Relaxed structures from a DFT study of C2H6 adsorbed on bare monoclinic ZrO2(-111)

They can include metastable forms and reference structures, such as a clean host or a free molecule. Learned potentials proposed many of the starting structures, and made any amorphous part.

A slab (C2H6O72Zr36), relaxed in r2SCAN+rVV10 with the first 36 atoms held:
116
Lattice="11.9703 0 0 -4.9808 11.1149 0 0 0 30" pbc="T T F"
O 8.003 3.232 5
O 2.352 6.937 5
O -3.298 10.642 5
O 10.682 0.442 5.446
O 5.032 4.147 5.446
O -0.619 7.852 5.446
O 4.436 0.532 5.537
O -1.214 4.237 5.537
O 5.106 7.942 5.537
O 8.232 0.659 5.926
Zr 9.528 2.347 5.899
O 2.582 4.364 5.926
Zr 3.877 6.052 5.899
O -3.069 8.069 5.926
Zr -1.773 9.757 5.899
O 1.8 2.027 6.142
O 8.12 5.732 6.142
O 2.47 9.437 6.142
Zr 3.832 2.599 6.155
Zr -1.819 6.304 6.155
Zr 4.501 10.009 6.155
Zr 6.307 0.128 6.431
Zr 0.589 0.353 6.428
Zr 0.657 3.833 6.431
Zr 6.909 4.058 6.428
Zr 6.976 7.538 6.431
Zr 1.258 7.763 6.428
O 5.876 2.143 6.948
O 0.226 5.848 6.948
O 6.546 9.553 6.948
O -0.562 2.257 7.149
O 5.758 5.962 7.149
O 0.108 9.667 7.149
O 8.593 3.098 7.498
O 2.943 6.803 7.498
O -2.708 10.508 7.498
O 3.776 2.959 8.138
O -1.874 6.66 8.139
O 4.446 10.369 8.138
O 6.693 0.216 8.511
O 1.044 3.921 8.511
O 7.364 7.626 8.51
O 0.241 0.303 8.738
O 6.56 4.008 8.738
O 0.911 7.712 8.738
Zr -0.108 5.772 9.049
Zr 6.211 9.478 9.049
Zr 5.539 2.071 9.053
O 4.25 0.471 9.201
O -1.399 4.178 9.201
O 4.918 7.884 9.191
Zr -0.276 2.292 9.29
Zr 6.041 5.996 9.288
Zr 0.392 9.701 9.288
Zr 8.618 3.607 9.518
Zr 2.968 7.316 9.517
Zr -2.683 11.019 9.518
O 9.743 1.721 9.606
O 4.092 5.428 9.613
O -1.561 9.131 9.603
Zr 8.449 0.127 9.757
Zr 2.802 3.829 9.762
Zr -2.851 7.538 9.756
O 1.779 1.893 10.071
O 8.1 5.596 10.069
O 2.449 9.305 10.069
O 7.301 1.979 10.293
O 1.648 5.683 10.298
O -4.005 9.388 10.298
O 4.552 2.932 10.671
O -1.085 6.647 10.671
O 5.232 10.347 10.671
O -0.248 2.808 11.31
O 6.078 6.543 11.301
O 0.414 10.206 11.31
O 8.915 3.644 11.659
O 3.252 7.356 11.655
O -2.397 11.051 11.656
O 8.111 0.057 11.858
O 2.467 3.758 11.869
O -3.184 7.463 11.858
Zr 1.434 1.842 12.378
Zr 7.686 2.072 12.375
Zr 7.756 5.549 12.362
Zr 2.034 5.778 12.375
Zr 2.103 9.257 12.378
Zr -3.616 9.477 12.377
O 6.532 3.881 12.564
O 0.222 0.169 12.654
Zr 4.508 3.3 12.665
Zr -1.14 7.005 12.653
O 0.891 7.582 12.668
Zr 5.18 10.715 12.652
O 5.757 1.541 12.87
Zr -1.184 3.553 12.908
O 0.109 5.245 12.891
Zr 5.133 7.264 12.901
O 6.436 8.949 12.91
Zr -0.519 10.964 12.905
O 9.566 1.657 13.263
O 3.9 5.386 13.268
O -1.747 9.075 13.275
O 3.307 1.74 13.366
O -2.344 5.459 13.365
O 3.98 9.166 13.36
O 0.339 2.663 13.808
O 6.643 6.34 13.803
O 1.009 10.086 13.808
H 5.542 4.271 14.855
H 7.253 2.228 14.973
H 4.896 2.685 15.442
C 5.608 3.496 15.627
C 7.033 2.976 15.744
H 7.76 3.787 15.666
H 5.286 3.988 16.547
H 7.201 2.461 16.69

A slab (C2H6O72Zr36), relaxed in r2SCAN+rVV10 with the first 36 atoms held:
116
Lattice="11.9703 0 0 -4.9808 11.1149 0 0 0 30" pbc="T T F"
O 8.003 3.232 5
O 2.352 6.937 5
O -3.298 10.642 5
O 10.682 0.442 5.446
O 5.032 4.147 5.446
O -0.619 7.852 5.446
O 4.436 0.532 5.537
O -1.214 4.237 5.537
O 5.106 7.942 5.537
O 8.232 0.659 5.926
Zr 9.528 2.347 5.899
O 2.582 4.364 5.926
Zr 3.877 6.052 5.899
O -3.069 8.069 5.926
Zr -1.773 9.757 5.899
O 1.8 2.027 6.142
O 8.12 5.732 6.142
O 2.47 9.437 6.142
Zr 3.832 2.599 6.155
Zr -1.819 6.304 6.155
Zr 4.501 10.009 6.155
Zr 6.307 0.128 6.431
Zr 0.589 0.353 6.428
Zr 0.657 3.833 6.431
Zr 6.909 4.058 6.428
Zr 6.976 7.538 6.431
Zr 1.258 7.763 6.428
O 5.876 2.143 6.948
O 0.226 5.848 6.948
O 6.546 9.553 6.948
O -0.562 2.257 7.149
O 5.758 5.962 7.149
O 0.108 9.667 7.149
O 8.593 3.098 7.498
O 2.943 6.803 7.498
O -2.708 10.508 7.498
O 3.775 2.959 8.139
O -1.875 6.66 8.139
O 4.446 10.368 8.138
O 6.692 0.216 8.511
O 1.044 3.921 8.511
O 7.364 7.626 8.51
O 0.241 0.303 8.738
O 6.56 4.008 8.738
O 0.911 7.712 8.738
Zr -0.108 5.772 9.049
Zr 6.211 9.478 9.049
Zr 5.538 2.071 9.054
O 4.25 0.471 9.201
O -1.399 4.178 9.202
O 4.918 7.884 9.192
Zr -0.276 2.292 9.29
Zr 6.041 5.996 9.288
Zr 0.392 9.701 9.288
Zr 8.618 3.607 9.518
Zr 2.968 7.316 9.517
Zr -2.684 11.019 9.518
O 9.742 1.721 9.605
O 4.092 5.428 9.613
O -1.562 9.131 9.602
Zr 8.449 0.127 9.756
Zr 2.802 3.829 9.763
Zr -2.851 7.537 9.756
O 1.779 1.893 10.072
O 8.099 5.596 10.069
O 2.448 9.305 10.068
O 7.301 1.979 10.293
O 1.648 5.683 10.298
O -4.005 9.388 10.298
O 4.552 2.932 10.673
O -1.085 6.648 10.67
O 5.232 10.348 10.671
O -0.25 2.805 11.31
O 6.077 6.54 11.301
O 0.414 10.206 11.31
O 8.914 3.643 11.659
O 3.25 7.357 11.655
O -2.399 11.05 11.655
O 8.111 0.056 11.858
O 2.466 3.758 11.87
O -3.185 7.463 11.859
Zr 1.433 1.842 12.378
Zr 7.684 2.071 12.374
Zr 7.755 5.548 12.363
Zr 2.033 5.778 12.375
Zr 2.102 9.257 12.379
Zr -3.616 9.476 12.377
O 6.532 3.881 12.568
O 0.221 0.168 12.658
Zr 4.507 3.3 12.669
Zr -1.141 7.005 12.653
O 0.89 7.581 12.67
Zr 5.179 10.714 12.653
O 5.757 1.541 12.875
Zr -1.185 3.553 12.909
O 0.108 5.244 12.889
Zr 5.132 7.264 12.9
O 6.435 8.948 12.907
Zr -0.52 10.963 12.905
O 9.562 1.658 13.266
O 3.897 5.388 13.267
O -1.747 9.075 13.275
O 3.305 1.739 13.364
O -2.345 5.459 13.365
O 3.979 9.166 13.361
O 0.338 2.664 13.808
O 6.642 6.342 13.803
O 1.008 10.085 13.808
H 5.516 4.29 14.848
H 7.25 2.29 15.008
H 4.854 2.692 15.39
C 5.549 3.509 15.615
C 6.97 2.998 15.796
H 7.691 3.818 15.795
H 5.177 3.989 16.522
H 7.086 2.445 16.729

A slab (C2H6O72Zr36), relaxed in r2SCAN+rVV10 with the first 36 atoms held:
116
Lattice="11.9703 0 0 -4.9808 11.1149 0 0 0 30" pbc="T T F"
O 8.003 3.232 5
O 2.352 6.937 5
O -3.298 10.642 5
O 10.682 0.442 5.446
O 5.032 4.147 5.446
O -0.619 7.852 5.446
O 4.436 0.532 5.537
O -1.214 4.237 5.537
O 5.106 7.942 5.537
O 8.232 0.659 5.926
Zr 9.528 2.347 5.899
O 2.582 4.364 5.926
Zr 3.877 6.052 5.899
O -3.069 8.069 5.926
Zr -1.773 9.757 5.899
O 1.8 2.027 6.142
O 8.12 5.732 6.142
O 2.47 9.437 6.142
Zr 3.832 2.599 6.155
Zr -1.819 6.304 6.155
Zr 4.501 10.009 6.155
Zr 6.307 0.128 6.431
Zr 0.589 0.353 6.428
Zr 0.657 3.833 6.431
Zr 6.909 4.058 6.428
Zr 6.976 7.538 6.431
Zr 1.258 7.763 6.428
O 5.876 2.143 6.948
O 0.226 5.848 6.948
O 6.546 9.553 6.948
O -0.562 2.257 7.149
O 5.758 5.962 7.149
O 0.108 9.667 7.149
O 8.593 3.098 7.498
O 2.943 6.803 7.498
O -2.708 10.508 7.498
O 3.777 2.959 8.137
O -1.875 6.665 8.139
O 4.445 10.366 8.139
O 6.694 0.216 8.51
O 1.042 3.921 8.51
O 7.364 7.626 8.511
O 0.241 0.302 8.738
O 6.561 4.008 8.738
O 0.91 7.713 8.738
Zr 5.542 2.068 9.049
Zr 6.212 9.477 9.049
Zr -0.112 5.776 9.054
O 4.248 0.474 9.191
O -1.401 4.177 9.2
O 4.92 7.883 9.201
Zr -0.277 2.292 9.287
Zr 6.044 5.997 9.29
Zr 0.391 9.701 9.288
Zr 8.617 3.609 9.518
Zr 2.968 7.313 9.518
Zr -2.683 11.021 9.516
O 9.739 1.721 9.604
O 4.092 5.426 9.607
O -1.558 9.133 9.614
Zr 8.45 0.128 9.756
Zr 2.799 3.832 9.755
Zr -2.848 7.534 9.764
O 1.779 1.895 10.067
O 8.099 5.598 10.072
O 2.449 9.302 10.07
O 7.296 1.978 10.297
O 1.65 5.683 10.292
O -4.003 9.388 10.298
O 4.563 2.937 10.671
O -1.097 6.636 10.674
O 5.234 10.351 10.67
O -0.254 2.801 11.308
O 6.071 6.514 11.31
O 0.427 10.247 11.301
O 8.903 3.641 11.655
O 3.263 7.349 11.659
O -2.4 11.062 11.654
O 8.116 0.054 11.859
O 2.462 3.76 11.856
O -3.183 7.464 11.87
Zr 1.433 1.847 12.377
Zr 7.685 2.068 12.377
Zr 7.754 5.548 12.378
Zr 2.033 5.774 12.372
Zr 2.104 9.254 12.365
Zr -3.618 9.483 12.375
O 0.88 7.587 12.57
O 0.22 0.172 12.664
Zr 4.51 3.306 12.652
O 6.541 3.875 12.653
Zr -1.141 7.008 12.671
Zr 5.178 10.711 12.653
O 5.766 1.54 12.909
Zr -1.188 3.554 12.905
O 0.112 5.246 12.881
Zr 5.135 7.259 12.908
O 6.428 8.95 12.892
Zr -0.518 10.971 12.9
O 9.554 1.666 13.274
O 3.911 5.364 13.267
O -1.752 9.095 13.267
O 3.31 1.756 13.36
O -2.342 5.444 13.363
O 3.975 9.164 13.364
O 0.338 2.671 13.807
O 6.658 6.369 13.808
O 0.991 10.05 13.804
H -0.153 8.097 14.949
H 1.843 6.509 14.988
H -0.686 6.384 15.212
C -0.117 7.231 15.617
C 1.322 6.834 15.898
H 1.891 7.677 16.294
H -0.635 7.527 16.531
H 1.389 6.006 16.603

A slab (C2H6O72Zr36), relaxed in r2SCAN+rVV10 with the first 36 atoms held:
116
Lattice="11.9703 0 0 -4.9808 11.1149 0 0 0 30" pbc="T T F"
O 8.003 3.232 5
O 2.352 6.937 5
O -3.298 10.642 5
O 10.682 0.442 5.446
O 5.032 4.147 5.446
O -0.619 7.852 5.446
O 4.436 0.532 5.537
O -1.214 4.237 5.537
O 5.106 7.942 5.537
O 8.232 0.659 5.926
Zr 9.528 2.347 5.899
O 2.582 4.364 5.926
Zr 3.877 6.052 5.899
O -3.069 8.069 5.926
Zr -1.773 9.757 5.899
O 1.8 2.027 6.142
O 8.12 5.732 6.142
O 2.47 9.437 6.142
Zr 3.832 2.599 6.155
Zr -1.819 6.304 6.155
Zr 4.501 10.009 6.155
Zr 6.307 0.128 6.431
Zr 0.589 0.353 6.428
Zr 0.657 3.833 6.431
Zr 6.909 4.058 6.428
Zr 6.976 7.538 6.431
Zr 1.258 7.763 6.428
O 5.876 2.143 6.948
O 0.226 5.848 6.948
O 6.546 9.553 6.948
O -0.562 2.257 7.149
O 5.758 5.962 7.149
O 0.108 9.667 7.149
O 8.593 3.098 7.498
O 2.943 6.803 7.498
O -2.708 10.508 7.498
O 3.777 2.959 8.137
O -1.875 6.665 8.139
O 4.445 10.366 8.139
O 6.694 0.216 8.51
O 1.042 3.921 8.51
O 7.364 7.626 8.511
O 0.241 0.302 8.738
O 6.561 4.008 8.738
O 0.91 7.713 8.738
Zr 5.541 2.068 9.049
Zr 6.212 9.477 9.049
Zr -0.112 5.776 9.054
O 4.248 0.474 9.191
O -1.401 4.177 9.2
O 4.92 7.883 9.201
Zr -0.278 2.292 9.287
Zr 6.044 5.997 9.29
Zr 0.391 9.701 9.288
Zr 8.617 3.609 9.518
Zr 2.968 7.313 9.518
Zr -2.683 11.021 9.516
O 9.739 1.721 9.604
O 4.092 5.426 9.607
O -1.558 9.133 9.614
Zr 8.45 0.128 9.756
Zr 2.799 3.832 9.755
Zr -2.848 7.534 9.764
O 1.778 1.895 10.067
O 8.099 5.598 10.072
O 2.449 9.302 10.07
O 7.296 1.978 10.297
O 1.65 5.684 10.292
O -4.003 9.388 10.298
O 4.563 2.937 10.671
O -1.097 6.636 10.674
O 5.234 10.351 10.67
O -0.254 2.801 11.309
O 6.071 6.513 11.31
O 0.427 10.247 11.301
O 8.902 3.641 11.655
O 3.263 7.349 11.658
O -2.4 11.062 11.654
O 8.116 0.054 11.859
O 2.462 3.761 11.857
O -3.183 7.464 11.87
Zr 1.433 1.847 12.377
Zr 7.685 2.067 12.377
Zr 7.754 5.548 12.378
Zr 2.033 5.775 12.372
Zr 2.105 9.254 12.364
Zr -3.618 9.483 12.375
O 0.881 7.587 12.57
O 0.22 0.172 12.665
Zr 4.51 3.305 12.652
O 6.54 3.874 12.653
Zr -1.142 7.007 12.671
Zr 5.178 10.711 12.653
O 5.766 1.54 12.909
Zr -1.188 3.554 12.905
O 0.11 5.246 12.88
Zr 5.135 7.259 12.909
O 6.428 8.95 12.892
Zr -0.518 10.97 12.9
O 9.554 1.666 13.274
O 3.911 5.364 13.267
O -1.752 9.094 13.267
O 3.309 1.756 13.36
O -2.344 5.444 13.363
O 3.975 9.164 13.364
O 0.338 2.672 13.807
O 6.658 6.369 13.808
O 0.991 10.048 13.804
H -0.136 8.051 14.896
H 1.726 6.245 15.017
H -0.758 6.393 15.288
C -0.126 7.227 15.617
C 1.298 6.768 15.881
H 1.95 7.614 16.103
H -0.593 7.621 16.522
H 1.352 6.062 16.71
